Relaxed structures from a DFT study of SiH4 adsorbed on Ir(111) precovered with 3.1 acac per nm²

They can include metastable forms and reference structures, such as a clean host or a free molecule. Learned potentials proposed many of the starting structures, and made any amorphous part.

A slab (C25H39Ir150O10Si), relaxed in rev-vdW-DF2 with the first 100 atoms held:
225
Lattice="13.643 0 0 -6.8215 11.8152 0 0 0 32.5" pbc="T T F"
Ir 1.364 0.788 6
Ir 4.093 0.788 6
Ir 6.821 0.788 6
Ir 9.55 0.788 6
Ir 12.279 0.788 6
Ir 0 3.151 6
Ir 2.729 3.151 6
Ir 5.457 3.151 6
Ir 8.186 3.151 6
Ir 10.914 3.151 6
Ir -1.364 5.514 6
Ir 1.364 5.514 6
Ir 4.093 5.514 6
Ir 6.822 5.514 6
Ir 9.55 5.514 6
Ir -2.729 7.877 6
Ir 0 7.877 6
Ir 2.729 7.877 6
Ir 5.457 7.877 6
Ir 8.186 7.877 6
Ir -4.093 10.24 6
Ir -1.364 10.24 6
Ir 1.364 10.24 6
Ir 4.093 10.24 6
Ir 6.822 10.24 6
Ir 0 0 8.228
Ir 2.729 0 8.228
Ir 5.457 0 8.228
Ir 8.186 0 8.228
Ir 10.914 0 8.228
Ir -1.364 2.363 8.228
Ir 1.364 2.363 8.228
Ir 4.093 2.363 8.228
Ir 6.822 2.363 8.228
Ir 9.55 2.363 8.228
Ir -2.729 4.726 8.228
Ir 0 4.726 8.228
Ir 2.729 4.726 8.228
Ir 5.457 4.726 8.228
Ir 8.186 4.726 8.228
Ir -4.093 7.089 8.228
Ir -1.364 7.089 8.228
Ir 1.364 7.089 8.228
Ir 4.093 7.089 8.228
Ir 6.821 7.089 8.228
Ir -5.457 9.452 8.228
Ir -2.729 9.452 8.228
Ir 0 9.452 8.228
Ir 2.729 9.452 8.228
Ir 5.457 9.452 8.228
Ir 0 1.575 10.456
Ir 2.729 1.575 10.456
Ir 5.457 1.575 10.456
Ir 8.186 1.575 10.456
Ir 10.914 1.575 10.456
Ir -1.364 3.938 10.456
Ir 1.364 3.938 10.456
Ir 4.093 3.938 10.456
Ir 6.822 3.938 10.456
Ir 9.55 3.938 10.456
Ir -2.729 6.301 10.456
Ir 0 6.301 10.456
Ir 2.729 6.301 10.456
Ir 5.457 6.301 10.456
Ir 8.186 6.301 10.456
Ir -4.093 8.665 10.456
Ir -1.364 8.665 10.456
Ir 1.364 8.665 10.456
Ir 4.093 8.665 10.456
Ir 6.821 8.665 10.456
Ir -5.457 11.027 10.456
Ir -2.729 11.027 10.456
Ir 0 11.027 10.456
Ir 2.729 11.027 10.456
Ir 5.457 11.027 10.456
Ir 1.364 0.788 12.684
Ir 4.093 0.788 12.684
Ir 6.821 0.788 12.684
Ir 9.55 0.788 12.684
Ir 12.279 0.788 12.684
Ir 0 3.151 12.684
Ir 2.729 3.151 12.684
Ir 5.457 3.151 12.684
Ir 8.186 3.151 12.684
Ir 10.914 3.151 12.684
Ir -1.364 5.514 12.684
Ir 1.364 5.514 12.684
Ir 4.093 5.514 12.684
Ir 6.822 5.514 12.684
Ir 9.55 5.514 12.684
Ir -2.729 7.877 12.684
Ir 0 7.877 12.684
Ir 2.729 7.877 12.684
Ir 5.457 7.877 12.684
Ir 8.186 7.877 12.684
Ir -4.093 10.24 12.684
Ir -1.364 10.24 12.684
Ir 1.364 10.24 12.684
Ir 4.093 10.24 12.684
Ir 6.822 10.24 12.684
Ir 5.449 0.005 14.882
Ir 8.177 0 14.904
Ir 12.27 2.35 14.902
Ir 1.365 2.352 14.868
Ir 4.096 2.362 14.908
Ir 6.807 2.361 14.895
Ir 9.557 2.367 14.911
Ir -2.726 4.731 14.94
Ir -0.009 4.723 14.906
Ir 2.743 4.731 14.906
Ir 5.448 4.732 14.917
Ir 8.203 4.753 14.939
Ir -4.082 7.099 14.93
Ir -1.36 7.092 14.886
Ir 1.363 7.086 14.937
Ir 6.808 7.091 14.938
Ir -2.734 9.45 14.882
Ir 5.439 9.445 14.928
Ir 8.178 9.448 14.903
Ir 0.002 9.458 14.907
Ir -4.102 11.802 14.89
Ir 4.081 11.804 14.919
Ir 6.82 11.797 14.867
Ir 4.094 7.112 14.962
Ir 2.714 9.443 14.96
Ir 8.183 1.608 17.04
Ir 1.36 3.87 17.029
Ir -2.733 11.042 17.035
Ir 0.051 1.52 17.05
Ir 2.695 1.557 17.069
Ir -1.342 3.901 17.103
Ir 6.85 3.943 17.052
Ir 9.548 3.955 17.127
Ir 0.023 6.219 17.076
Ir 2.735 6.311 17.097
Ir 5.451 6.32 17.121
Ir 8.209 6.322 17.118
Ir 1.35 8.649 17.134
Ir -4.02 8.695 17.059
Ir -1.354 8.673 17.067
Ir 6.819 8.678 17.129
Ir 2.743 11.055 17.103
Ir 5.494 11.054 17.051
Ir 5.442 1.644 17.25
Ir 10.912 1.574 17.159
Ir 4.072 3.934 17.157
Ir -2.659 6.327 17.204
Ir -5.459 11.003 17.233
Ir 0.027 11.021 17.168
Ir 4.09 8.7 17.286
H 0.282 10.703 18.746
H 5.24 2.085 18.784
O -0.403 6.131 19.036
O -4.01 9.285 19.024
Si 5.901 0.245 19.068
C -1.642 6.747 19.133
C -1.367 8.278 19.107
C -5.223 9.942 19.139
O -1.111 3.558 19.216
O 9.417 3.717 19.239
O 2.489 6.053 19.163
O 8.216 6.588 19.192
C 7.322 8.86 19.155
O 2.511 11.108 19.158
C 10.891 1.793 19.286
C 3.949 4.159 19.348
O 5.418 6.076 19.255
O 1.037 8.567 19.288
H 4.868 10.003 19.276
C 2.727 4.909 19.647
C 5.21 4.866 19.601
H -2.182 8.823 19.607
C 4.034 9.309 19.557
C 12.153 2.461 19.705
H 10.83 0.825 19.792
C 9.812 2.672 19.815
H 3.933 3.176 19.831
C 7.84 7.613 19.807
C -0.096 8.497 19.823
H 6.491 9.232 19.76
H -2.002 11.375 19.859
C 2.998 10.255 19.951
H -2.853 5.251 20.133
H -4.494 11.734 20.105
H 6.804 0.776 20.155
H 7.249 4.506 20.168
C -2.429 6.241 20.327
C -5.228 10.935 20.286
H 0.756 4.575 20.393
H -6.226 11.374 20.393
H 6.137 3.132 20.525
C 6.238 4.225 20.492
H 0.357 1.835 20.575
H -3.244 6.933 20.559
C 1.796 4.418 20.716
C 4.437 8.585 20.824
C -0.701 1.913 20.861
H 2.619 7.392 20.917
H 8.403 1.659 21.033
H 1.982 3.366 20.96
H 12.575 0.931 21.185
C 9.235 2.375 21.167
H -1.756 6.162 21.201
H -4.968 10.427 21.234
H 4.133 6.535 21.262
C 7.98 7.55 21.298
C -0.178 8.634 21.32
C 3.593 7.48 21.408
C 2.614 10.501 21.389
H 1.729 11.148 21.425
H 6.081 4.614 21.518
O 5.386 9.005 21.489
H 8.831 3.289 21.62
H 1.965 5.023 21.626
H 8.349 6.563 21.603
H 8.691 8.326 21.629
H -0.254 9.708 21.564
H -0.764 2.62 21.707
H -1.08 8.149 21.71
H 9.974 1.908 21.832
H 7.02 7.782 21.78
H 0.715 8.227 21.81
H 2.424 9.581 21.949
H 3.455 11.009 21.893
H 3.506 7.644 22.492

A slab (C25H39Ir150O10Si), relaxed in rev-vdW-DF2 with the first 100 atoms held:
225
Lattice="13.643 0 0 -6.8215 11.8152 0 0 0 32.5" pbc="T T F"
Ir 1.364 0.788 6
Ir 4.093 0.788 6
Ir 6.821 0.788 6
Ir 9.55 0.788 6
Ir 12.279 0.788 6
Ir 0 3.151 6
Ir 2.729 3.151 6
Ir 5.457 3.151 6
Ir 8.186 3.151 6
Ir 10.914 3.151 6
Ir -1.364 5.514 6
Ir 1.364 5.514 6
Ir 4.093 5.514 6
Ir 6.822 5.514 6
Ir 9.55 5.514 6
Ir -2.729 7.877 6
Ir 0 7.877 6
Ir 2.729 7.877 6
Ir 5.457 7.877 6
Ir 8.186 7.877 6
Ir -4.093 10.24 6
Ir -1.364 10.24 6
Ir 1.364 10.24 6
Ir 4.093 10.24 6
Ir 6.822 10.24 6
Ir 0 0 8.228
Ir 2.729 0 8.228
Ir 5.457 0 8.228
Ir 8.186 0 8.228
Ir 10.914 0 8.228
Ir -1.364 2.363 8.228
Ir 1.364 2.363 8.228
Ir 4.093 2.363 8.228
Ir 6.822 2.363 8.228
Ir 9.55 2.363 8.228
Ir -2.729 4.726 8.228
Ir 0 4.726 8.228
Ir 2.729 4.726 8.228
Ir 5.457 4.726 8.228
Ir 8.186 4.726 8.228
Ir -4.093 7.089 8.228
Ir -1.364 7.089 8.228
Ir 1.364 7.089 8.228
Ir 4.093 7.089 8.228
Ir 6.821 7.089 8.228
Ir -5.457 9.452 8.228
Ir -2.729 9.452 8.228
Ir 0 9.452 8.228
Ir 2.729 9.452 8.228
Ir 5.457 9.452 8.228
Ir 0 1.575 10.456
Ir 2.729 1.575 10.456
Ir 5.457 1.575 10.456
Ir 8.186 1.575 10.456
Ir 10.914 1.575 10.456
Ir -1.364 3.938 10.456
Ir 1.364 3.938 10.456
Ir 4.093 3.938 10.456
Ir 6.822 3.938 10.456
Ir 9.55 3.938 10.456
Ir -2.729 6.301 10.456
Ir 0 6.301 10.456
Ir 2.729 6.301 10.456
Ir 5.457 6.301 10.456
Ir 8.186 6.301 10.456
Ir -4.093 8.665 10.456
Ir -1.364 8.665 10.456
Ir 1.364 8.665 10.456
Ir 4.093 8.665 10.456
Ir 6.821 8.665 10.456
Ir -5.457 11.027 10.456
Ir -2.729 11.027 10.456
Ir 0 11.027 10.456
Ir 2.729 11.027 10.456
Ir 5.457 11.027 10.456
Ir 1.364 0.788 12.684
Ir 4.093 0.788 12.684
Ir 6.821 0.788 12.684
Ir 9.55 0.788 12.684
Ir 12.279 0.788 12.684
Ir 0 3.151 12.684
Ir 2.729 3.151 12.684
Ir 5.457 3.151 12.684
Ir 8.186 3.151 12.684
Ir 10.914 3.151 12.684
Ir -1.364 5.514 12.684
Ir 1.364 5.514 12.684
Ir 4.093 5.514 12.684
Ir 6.822 5.514 12.684
Ir 9.55 5.514 12.684
Ir -2.729 7.877 12.684
Ir 0 7.877 12.684
Ir 2.729 7.877 12.684
Ir 5.457 7.877 12.684
Ir 8.186 7.877 12.684
Ir -4.093 10.24 12.684
Ir -1.364 10.24 12.684
Ir 1.364 10.24 12.684
Ir 4.093 10.24 12.684
Ir 6.822 10.24 12.684
Ir 5.455 0.011 14.887
Ir 1.367 2.349 14.869
Ir 12.271 2.347 14.902
Ir 4.098 2.362 14.899
Ir 6.817 2.369 14.884
Ir 9.559 2.368 14.907
Ir -2.724 4.731 14.943
Ir -0.009 4.722 14.907
Ir 2.741 4.73 14.901
Ir 5.449 4.729 14.916
Ir 8.205 4.75 14.939
Ir -4.083 7.098 14.933
Ir -1.359 7.09 14.888
Ir 1.365 7.085 14.942
Ir 6.808 7.087 14.938
Ir -2.733 9.45 14.885
Ir 5.437 9.441 14.929
Ir 8.178 9.445 14.903
Ir 0.001 9.461 14.916
Ir -4.103 11.799 14.886
Ir 1.355 11.812 14.905
Ir 4.082 11.801 14.918
Ir 6.82 11.794 14.867
Ir 4.092 7.11 14.964
Ir 2.713 9.44 14.961
Ir 0.053 1.515 17.048
Ir 8.202 1.587 17.029
Ir 1.359 3.864 17.027
Ir -2.736 11.038 17.042
Ir 2.702 1.557 17.068
Ir -1.341 3.895 17.109
Ir 4.06 3.918 17.131
Ir 6.845 3.95 17.081
Ir 9.559 3.953 17.123
Ir 0.025 6.217 17.077
Ir 2.739 6.305 17.101
Ir 5.453 6.317 17.124
Ir 8.206 6.313 17.12
Ir 1.347 8.647 17.14
Ir -4.025 8.692 17.064
Ir -1.357 8.671 17.069
Ir 6.817 8.673 17.128
Ir 2.738 11.049 17.105
Ir 5.494 11.049 17.051
Ir 5.436 1.612 17.213
Ir 10.916 1.57 17.157
Ir -2.658 6.323 17.207
Ir -5.464 10.999 17.23
Ir 0.019 11.025 17.183
Ir 4.084 8.693 17.293
H 6.328 2.697 18.275
H 0.233 10.824 18.799
O -0.395 6.129 19.038
O -4.026 9.291 19.031
Si 5.713 0.235 19.062
C -1.634 6.74 19.135
C -1.374 8.275 19.107
C -5.244 9.944 19.138
O -1.125 3.561 19.221
O 9.399 3.696 19.238
O 2.53 5.957 19.161
O 8.224 6.586 19.196
C 7.314 8.853 19.156
O 2.52 11.097 19.165
C 10.89 1.783 19.28
C 4.075 4.114 19.311
O 5.449 6.093 19.261
O 1.025 8.578 19.293
H 4.864 9.952 19.303
C 4.013 9.266 19.547
C 2.799 4.791 19.581
C 5.271 4.895 19.648
H -2.198 8.811 19.601
H 10.847 0.813 19.785
C 12.107 2.499 19.752
C 9.775 2.632 19.796
H 4.103 3.117 19.763
C 7.854 7.614 19.808
C -0.11 8.518 19.824
H 6.477 9.206 19.764
H -2.119 11.235 19.829
C 2.995 10.233 19.951
H -2.841 5.242 20.14
H -4.544 11.754 20.099
H 6.542 0.813 20.194
H 0.822 4.48 20.335
C -2.419 6.233 20.331
C -5.271 10.948 20.277
H 7.267 4.614 20.365
H -6.277 11.379 20.363
H 1.959 3.092 20.594
C 1.853 4.184 20.573
H -3.235 6.923 20.564
H 0.198 1.714 20.709
C 6.242 4.344 20.655
H 6.146 3.256 20.758
C 4.388 8.504 20.803
H 8.286 1.608 20.903
H 2.535 7.351 20.873
C -0.821 2.025 20.987
C 9.137 2.284 21.107
H -1.742 6.159 21.203
H -5.021 10.453 21.234
H 4.022 6.469 21.274
C 8.016 7.569 21.298
C -0.202 8.682 21.318
C 3.501 7.429 21.381
C 2.631 10.48 21.394
H 1.764 11.15 21.444
H 12.315 1.178 21.466
O 5.351 8.878 21.473
H -0.276 9.76 21.541
H 8.745 3.188 21.591
H 2.116 4.572 21.577
H 6.024 4.809 21.636
H 8.404 6.591 21.609
H 8.72 8.358 21.608
H -0.725 2.858 21.7
H -1.111 8.207 21.707
H 9.832 1.76 21.776
H 7.058 7.788 21.789
H 0.684 8.278 21.822
H 2.422 9.562 21.948
H 3.491 10.96 21.893
H 3.393 7.617 22.46

A slab (C25H39Ir150O10Si), relaxed in rev-vdW-DF2 with the first 100 atoms held:
225
Lattice="13.643 0 0 -6.8215 11.8152 0 0 0 32.5" pbc="T T F"
Ir 1.364 0.788 6
Ir 4.093 0.788 6
Ir 6.821 0.788 6
Ir 9.55 0.788 6
Ir 12.279 0.788 6
Ir 0 3.151 6
Ir 2.729 3.151 6
Ir 5.457 3.151 6
Ir 8.186 3.151 6
Ir 10.914 3.151 6
Ir -1.364 5.514 6
Ir 1.364 5.514 6
Ir 4.093 5.514 6
Ir 6.822 5.514 6
Ir 9.55 5.514 6
Ir -2.729 7.877 6
Ir 0 7.877 6
Ir 2.729 7.877 6
Ir 5.457 7.877 6
Ir 8.186 7.877 6
Ir -4.093 10.24 6
Ir -1.364 10.24 6
Ir 1.364 10.24 6
Ir 4.093 10.24 6
Ir 6.822 10.24 6
Ir 0 0 8.228
Ir 2.729 0 8.228
Ir 5.457 0 8.228
Ir 8.186 0 8.228
Ir 10.914 0 8.228
Ir -1.364 2.363 8.228
Ir 1.364 2.363 8.228
Ir 4.093 2.363 8.228
Ir 6.822 2.363 8.228
Ir 9.55 2.363 8.228
Ir -2.729 4.726 8.228
Ir 0 4.726 8.228
Ir 2.729 4.726 8.228
Ir 5.457 4.726 8.228
Ir 8.186 4.726 8.228
Ir -4.093 7.089 8.228
Ir -1.364 7.089 8.228
Ir 1.364 7.089 8.228
Ir 4.093 7.089 8.228
Ir 6.821 7.089 8.228
Ir -5.457 9.452 8.228
Ir -2.729 9.452 8.228
Ir 0 9.452 8.228
Ir 2.729 9.452 8.228
Ir 5.457 9.452 8.228
Ir 0 1.575 10.456
Ir 2.729 1.575 10.456
Ir 5.457 1.575 10.456
Ir 8.186 1.575 10.456
Ir 10.914 1.575 10.456
Ir -1.364 3.938 10.456
Ir 1.364 3.938 10.456
Ir 4.093 3.938 10.456
Ir 6.822 3.938 10.456
Ir 9.55 3.938 10.456
Ir -2.729 6.301 10.456
Ir 0 6.301 10.456
Ir 2.729 6.301 10.456
Ir 5.457 6.301 10.456
Ir 8.186 6.301 10.456
Ir -4.093 8.665 10.456
Ir -1.364 8.665 10.456
Ir 1.364 8.665 10.456
Ir 4.093 8.665 10.456
Ir 6.821 8.665 10.456
Ir -5.457 11.027 10.456
Ir -2.729 11.027 10.456
Ir 0 11.027 10.456
Ir 2.729 11.027 10.456
Ir 5.457 11.027 10.456
Ir 1.364 0.788 12.684
Ir 4.093 0.788 12.684
Ir 6.821 0.788 12.684
Ir 9.55 0.788 12.684
Ir 12.279 0.788 12.684
Ir 0 3.151 12.684
Ir 2.729 3.151 12.684
Ir 5.457 3.151 12.684
Ir 8.186 3.151 12.684
Ir 10.914 3.151 12.684
Ir -1.364 5.514 12.684
Ir 1.364 5.514 12.684
Ir 4.093 5.514 12.684
Ir 6.822 5.514 12.684
Ir 9.55 5.514 12.684
Ir -2.729 7.877 12.684
Ir 0 7.877 12.684
Ir 2.729 7.877 12.684
Ir 5.457 7.877 12.684
Ir 8.186 7.877 12.684
Ir -4.093 10.24 12.684
Ir -1.364 10.24 12.684
Ir 1.364 10.24 12.684
Ir 4.093 10.24 12.684
Ir 6.822 10.24 12.684
Ir 5.46 0.019 14.896
Ir 8.196 0.01 14.903
Ir 10.903 0.007 14.925
Ir 1.343 2.354 14.883
Ir 4.096 2.372 14.906
Ir 6.817 2.374 14.927
Ir 9.551 2.357 14.907
Ir 12.274 2.354 14.904
Ir -2.72 4.744 14.914
Ir 0.008 4.739 14.893
Ir 2.729 4.727 14.909
Ir 5.454 4.724 14.906
Ir 8.178 4.726 14.892
Ir -4.084 7.103 14.91
Ir -1.362 7.089 14.931
Ir 1.36 7.088 14.896
Ir 4.068 7.088 14.926
Ir 6.819 7.124 14.914
Ir -2.732 9.442 14.904
Ir -0.015 9.445 14.899
Ir 5.431 9.44 14.94
Ir 2.722 9.466 14.922
Ir 8.176 9.463 14.948
Ir -4.113 11.807 14.887
Ir 6.809 11.809 14.9
Ir 2.726 1.574 17.033
Ir 8.177 6.282 17.048
Ir -0.02 11.016 17.04
Ir -2.709 11.056 17.042
Ir 5.462 1.546 17.131
Ir 8.191 1.58 17.135
Ir 10.941 1.602 17.095
Ir -1.327 3.927 17.071
Ir 1.345 3.883 17.054
Ir 4.102 3.914 17.149
Ir 6.858 3.954 17.112
Ir 9.56 3.973 17.056
Ir 2.745 6.217 17.09
Ir -2.697 6.266 17.142
Ir 5.48 6.319 17.052
Ir -4.086 8.648 17.144
Ir 4.055 8.63 17.135
Ir -1.351 8.664 17.101
Ir 1.345 8.68 17.098
Ir 6.812 8.657 17.148
Ir 2.725 11.038 17.114
Ir 5.45 11.022 17.089
Ir -5.388 11.055 17.104
Ir 0.008 1.533 17.233
Ir 0.053 6.295 17.208
O 2.249 6.023 19.061
C 1.03 6.685 19.137
C 1.331 8.213 19.131
C 5.78 11.242 19.135
O -5.506 11.576 19.094
C 0.12 0.468 19.151
O 10.77 1.784 19.232
C 8.374 1.547 19.298
O 5.218 1.6 19.297
C 4.242 3.799 19.306
O 6.628 4.201 19.283
O -3.003 6.31 19.29
C -3.94 8.53 19.292
O 3.736 8.601 19.254
O -1.555 8.897 19.255
O 6.654 8.969 19.265
O 2.431 11.117 19.285
C 5.449 4.626 19.531
C 9.638 2.253 19.572
H 0.518 8.739 19.647
C -2.718 9.315 19.563
H 4.891 11.656 19.633
C 8.404 0.139 19.71
H 7.523 2.082 19.727
H 3.356 4.283 19.733
H -4.808 9.02 19.742
C 4.423 2.433 19.809
C -3.791 7.154 19.788
C 2.623 8.483 19.819
C 6.201 9.996 19.826
H 6.045 6.641 20.041
H 0.877 2.245 20.12
H -0.006 5.081 20.135
H 4.284 6.307 20.191
H -2.062 11.259 20.169
C 0.102 1.483 20.283
H -0.874 1.983 20.329
H 10.462 4.1 20.278
C 5.29 5.894 20.324
C 0.184 6.155 20.281
H -0.777 6.682 20.33
H -3.83 10.978 20.342
H 8.67 3.965 20.434
C -2.834 10.527 20.433
C 9.624 3.428 20.502
H 0.259 10.522 20.625
H 2.799 1.431 20.724
H 8.161 6.249 20.693
C 0.668 11.521 20.824
H 6.672 0.422 20.961
C 3.678 2.017 21.044
C 9.085 6.757 21.019
H 0.72 6.287 21.242
H 0.297 0.98 21.252
C 2.638 8.503 21.324
C 6.18 9.966 21.329
H 5.426 5.638 21.395
H 9.743 3.045 21.535
H -2.679 10.208 21.484
H 3.328 2.879 21.626
H 9.666 6.043 21.618
H 8.802 7.629 21.623
H 4.302 1.361 21.667
H 2.77 7.463 21.671
H 1.688 8.869 21.731
H 6.143 8.934 21.701
H 3.477 9.101 21.7
H 7.114 10.437 21.686
H 5.344 10.557 21.728
H 1.258 11.476 21.758
H 6.494 3.006 21.871
Si 6.982 3.265 23.252
H 7.55 4.641 23.331
H 8.036 2.271 23.602
H 5.849 3.141 24.215

A slab (C25H39Ir150O10Si), relaxed in rev-vdW-DF2 with the first 100 atoms held:
225
Lattice="13.643 0 0 -6.8215 11.8152 0 0 0 32.5" pbc="T T F"
Ir 1.364 0.788 6
Ir 4.093 0.788 6
Ir 6.821 0.788 6
Ir 9.55 0.788 6
Ir 12.279 0.788 6
Ir 0 3.151 6
Ir 2.729 3.151 6
Ir 5.457 3.151 6
Ir 8.186 3.151 6
Ir 10.914 3.151 6
Ir -1.364 5.514 6
Ir 1.364 5.514 6
Ir 4.093 5.514 6
Ir 6.822 5.514 6
Ir 9.55 5.514 6
Ir -2.729 7.877 6
Ir 0 7.877 6
Ir 2.729 7.877 6
Ir 5.457 7.877 6
Ir 8.186 7.877 6
Ir -4.093 10.24 6
Ir -1.364 10.24 6
Ir 1.364 10.24 6
Ir 4.093 10.24 6
Ir 6.822 10.24 6
Ir 0 0 8.228
Ir 2.729 0 8.228
Ir 5.457 0 8.228
Ir 8.186 0 8.228
Ir 10.914 0 8.228
Ir -1.364 2.363 8.228
Ir 1.364 2.363 8.228
Ir 4.093 2.363 8.228
Ir 6.822 2.363 8.228
Ir 9.55 2.363 8.228
Ir -2.729 4.726 8.228
Ir 0 4.726 8.228
Ir 2.729 4.726 8.228
Ir 5.457 4.726 8.228
Ir 8.186 4.726 8.228
Ir -4.093 7.089 8.228
Ir -1.364 7.089 8.228
Ir 1.364 7.089 8.228
Ir 4.093 7.089 8.228
Ir 6.821 7.089 8.228
Ir -5.457 9.452 8.228
Ir -2.729 9.452 8.228
Ir 0 9.452 8.228
Ir 2.729 9.452 8.228
Ir 5.457 9.452 8.228
Ir 0 1.575 10.456
Ir 2.729 1.575 10.456
Ir 5.457 1.575 10.456
Ir 8.186 1.575 10.456
Ir 10.914 1.575 10.456
Ir -1.364 3.938 10.456
Ir 1.364 3.938 10.456
Ir 4.093 3.938 10.456
Ir 6.822 3.938 10.456
Ir 9.55 3.938 10.456
Ir -2.729 6.301 10.456
Ir 0 6.301 10.456
Ir 2.729 6.301 10.456
Ir 5.457 6.301 10.456
Ir 8.186 6.301 10.456
Ir -4.093 8.665 10.456
Ir -1.364 8.665 10.456
Ir 1.364 8.665 10.456
Ir 4.093 8.665 10.456
Ir 6.821 8.665 10.456
Ir -5.457 11.027 10.456
Ir -2.729 11.027 10.456
Ir 0 11.027 10.456
Ir 2.729 11.027 10.456
Ir 5.457 11.027 10.456
Ir 1.364 0.788 12.684
Ir 4.093 0.788 12.684
Ir 6.821 0.788 12.684
Ir 9.55 0.788 12.684
Ir 12.279 0.788 12.684
Ir 0 3.151 12.684
Ir 2.729 3.151 12.684
Ir 5.457 3.151 12.684
Ir 8.186 3.151 12.684
Ir 10.914 3.151 12.684
Ir -1.364 5.514 12.684
Ir 1.364 5.514 12.684
Ir 4.093 5.514 12.684
Ir 6.822 5.514 12.684
Ir 9.55 5.514 12.684
Ir -2.729 7.877 12.684
Ir 0 7.877 12.684
Ir 2.729 7.877 12.684
Ir 5.457 7.877 12.684
Ir 8.186 7.877 12.684
Ir -4.093 10.24 12.684
Ir -1.364 10.24 12.684
Ir 1.364 10.24 12.684
Ir 4.093 10.24 12.684
Ir 6.822 10.24 12.684
Ir 5.46 0.019 14.897
Ir 8.196 0.011 14.903
Ir 10.904 0.007 14.926
Ir 1.343 2.354 14.883
Ir 4.096 2.372 14.905
Ir 6.816 2.373 14.928
Ir 9.551 2.357 14.907
Ir 12.274 2.354 14.905
Ir -2.719 4.744 14.914
Ir 0.008 4.74 14.894
Ir 2.729 4.727 14.909
Ir 5.454 4.724 14.905
Ir 8.177 4.726 14.892
Ir -4.084 7.103 14.909
Ir -1.362 7.089 14.933
Ir 1.36 7.088 14.897
Ir 4.068 7.088 14.927
Ir 6.818 7.123 14.914
Ir -2.732 9.442 14.904
Ir -0.014 9.445 14.899
Ir 5.431 9.44 14.941
Ir 2.723 9.466 14.922
Ir 8.176 9.463 14.947
Ir -4.113 11.807 14.886
Ir 6.809 11.809 14.9
Ir 2.726 1.574 17.033
Ir 8.178 6.283 17.048
Ir -0.019 11.017 17.039
Ir -2.709 11.054 17.043
Ir 5.46 1.545 17.131
Ir 8.191 1.58 17.136
Ir 10.942 1.603 17.098
Ir -1.327 3.927 17.071
Ir 1.345 3.883 17.055
Ir 4.101 3.913 17.149
Ir 6.858 3.954 17.11
Ir 9.561 3.974 17.053
Ir 2.745 6.216 17.09
Ir -2.697 6.266 17.144
Ir 5.48 6.317 17.053
Ir -4.085 8.647 17.145
Ir 4.056 8.63 17.135
Ir -1.349 8.665 17.101
Ir 1.346 8.68 17.099
Ir 6.812 8.656 17.145
Ir 2.725 11.039 17.116
Ir 5.449 11.023 17.092
Ir -5.388 11.054 17.1
Ir 0.009 1.531 17.234
Ir 0.054 6.296 17.209
O 2.251 6.023 19.062
C 1.032 6.685 19.139
C 1.334 8.213 19.133
C 5.785 11.24 19.14
O -5.502 11.566 19.09
C 0.127 0.463 19.151
O 10.759 1.808 19.247
C 8.364 1.54 19.3
O 5.215 1.597 19.293
C 4.241 3.797 19.298
O 6.625 4.195 19.276
O -2.997 6.316 19.291
C -3.932 8.54 19.285
O 3.739 8.599 19.255
O -1.551 8.924 19.254
O 6.659 8.965 19.257
O 2.437 11.117 19.288
C 5.448 4.628 19.524
C 9.619 2.266 19.57
H 0.521 8.739 19.65
C -2.717 9.34 19.558
H 4.898 11.654 19.642
C 8.408 0.136 19.718
H 7.509 2.069 19.729
H 3.356 4.277 19.733
H -4.802 9.021 19.742
C 4.45 2.442 19.824
C -3.752 7.174 19.808
C 2.625 8.483 19.82
C 6.211 9.99 19.824
H 6.056 6.633 20.044
H 0.918 2.222 20.122
H -0.01 5.083 20.136
H 8.684 4.086 20.209
H 4.295 6.308 20.206
H -2.056 11.273 20.195
C 0.122 1.48 20.28
H -0.842 2.004 20.317
C 5.3 5.889 20.329
C 0.187 6.156 20.284
H -0.771 6.688 20.338
H -3.831 11.009 20.322
H 10.482 4.055 20.375
C -2.841 10.547 20.434
C 9.558 3.471 20.46
H 0.204 10.545 20.58
H 8.174 6.488 20.847
C 0.678 11.505 20.831
H 2.864 1.512 20.88
H 6.727 0.438 21.039
C 3.787 2.067 21.119
C 9.196 6.825 21.095
H 0.727 6.283 21.243
H 0.297 0.975 21.253
C 2.64 8.503 21.325
C 6.199 9.952 21.326
H 5.444 5.622 21.396
H 9.425 3.131 21.506
H -2.716 10.219 21.487
H 9.714 6.008 21.61
H 4.432 1.398 21.705
H 3.511 2.951 21.708
H 2.786 7.465 21.673
H 1.686 8.857 21.733
H 6.23 8.917 21.693
H 3.472 9.112 21.701
H 5.325 10.481 21.728
H 7.097 10.485 21.686
H 1.289 11.359 21.74
H 9.105 7.703 21.75
H 10.617 0.588 21.974
H 11.824 2.474 22.945
Si 11.02 1.257 23.243
H 9.795 1.639 24.005
H 11.826 0.308 24.064
